Relaxed structures from a DFT study of the aqueous oxidation of the Si-Si bond of SiH2(OH)-Si(GeH3)3 (a cluster model of SiGe) by HO2⁻; 3 further explicit waters, multistep oxidation

They can include metastable forms and fragments. Learned potentials proposed many of the starting structures.

The reactants' complex (3 Ge, 19 H, 6 O and 2 Si atoms, charge -1, singlet), relaxed in B3LYP-D4 in a continuum of water:
30
pbc="F F F"
O -1.886 0.652 0.007
Si -1.254 0.038 -1.348
Si 1.071 -0.328 -1.249
Ge 2.275 1.722 -0.989
Ge 1.787 -1.318 -3.307
Ge 1.74 -1.8 0.517
O -3.196 -0.911 1.582
O -2.273 -2.017 1.716
O -0.403 1.419 2.039
O -0.571 -0.868 3.475
O -3.082 3.029 -0.042
H -2.704 -0.293 0.935
H -1.873 -1.276 -1.716
H -1.476 0.932 -2.53
H 3.799 1.504 -1.125
H 1.854 2.759 -2.054
H 2.028 2.357 0.399
H 1.146 -2.709 -3.512
H 1.4 -0.443 -4.521
H 3.32 -1.502 -3.333
H 0.698 -2.913 0.76
H 3.082 -2.486 0.17
H 1.945 -1.041 1.846
H -1.627 -1.673 2.392
H 0.477 1.649 1.705
H -0.931 1.148 1.226
H -0.433 -0.015 2.983
H 0.285 -1.32 3.425
H -2.568 3.567 0.578
H -2.63 2.136 -0.032

The products' complex (3 Ge, 19 H, 6 O and 2 Si atoms, charge -1, singlet), relaxed in B3LYP-D4 in a continuum of water:
30
pbc="F F F"
O -0.143 1.909 0.116
Si -1.674 1.454 0.124
Si -1.212 -1.646 0.071
Ge 0.577 -1.469 -1.519
Ge -0.378 -2.702 2.052
Ge -2.95 -2.994 -0.875
O -1.848 -0.168 0.458
O 0.841 4.234 1.003
O 1.406 2.263 -1.977
O 1.673 0.873 1.734
O 3.518 1.879 -0.141
H 1.315 1.488 -2.551
H -2.483 2.131 1.177
H -2.333 1.684 -1.195
H 0.186 -0.559 -2.705
H 0.893 -2.871 -2.087
H 1.872 -0.91 -0.896
H 0.029 -4.159 1.743
H -1.445 -2.73 3.169
H 0.868 -1.978 2.61
H -4.135 -3.149 0.105
H -3.497 -2.369 -2.177
H -2.422 -4.406 -1.21
H 1.797 4.102 0.916
H 2.865 2.027 -0.861
H 0.76 2.099 -1.223
H 0.933 1.208 1.144
H 1.572 -0.091 1.747
H 2.972 1.475 0.57
H 0.445 3.377 0.679

An intermediate (3 Ge, 19 H, 6 O and 2 Si atoms, charge -1, singlet), relaxed in B3LYP-D4 in a continuum of water:
30
pbc="F F F"
O -2.097 0.762 1.194
Si -1.606 0.387 -0.493
Si 0.102 -1.128 0.207
Ge 1.713 -0.192 1.706
Ge -0.964 -2.854 1.484
Ge 1.363 -2.268 -1.475
O -1.632 0.753 -3.237
O -0.874 0.055 -2.195
O 1.086 3.534 -0.099
O 1.378 1.589 -2.123
O -0.507 2.734 2.098
H -2.294 0.007 1.769
H -2.902 -0.236 -0.901
H -1.474 1.847 -0.744
H 2.765 -1.261 2.091
H 1.073 0.299 3.025
H 2.481 0.998 1.09
H 0.055 -3.781 2.186
H -1.871 -2.252 2.585
H -1.862 -3.748 0.597
H 2.294 -3.335 -0.847
H 2.268 -1.313 -2.286
H 0.451 -3.006 -2.482
H 0.583 0.999 -2.188
H 0.53 3.191 0.634
H -2.325 0.107 -3.457
H 2.117 0.98 -1.974
H 1.158 2.801 -0.749
H -1.099 1.98 1.828
H 0.091 2.35 2.756
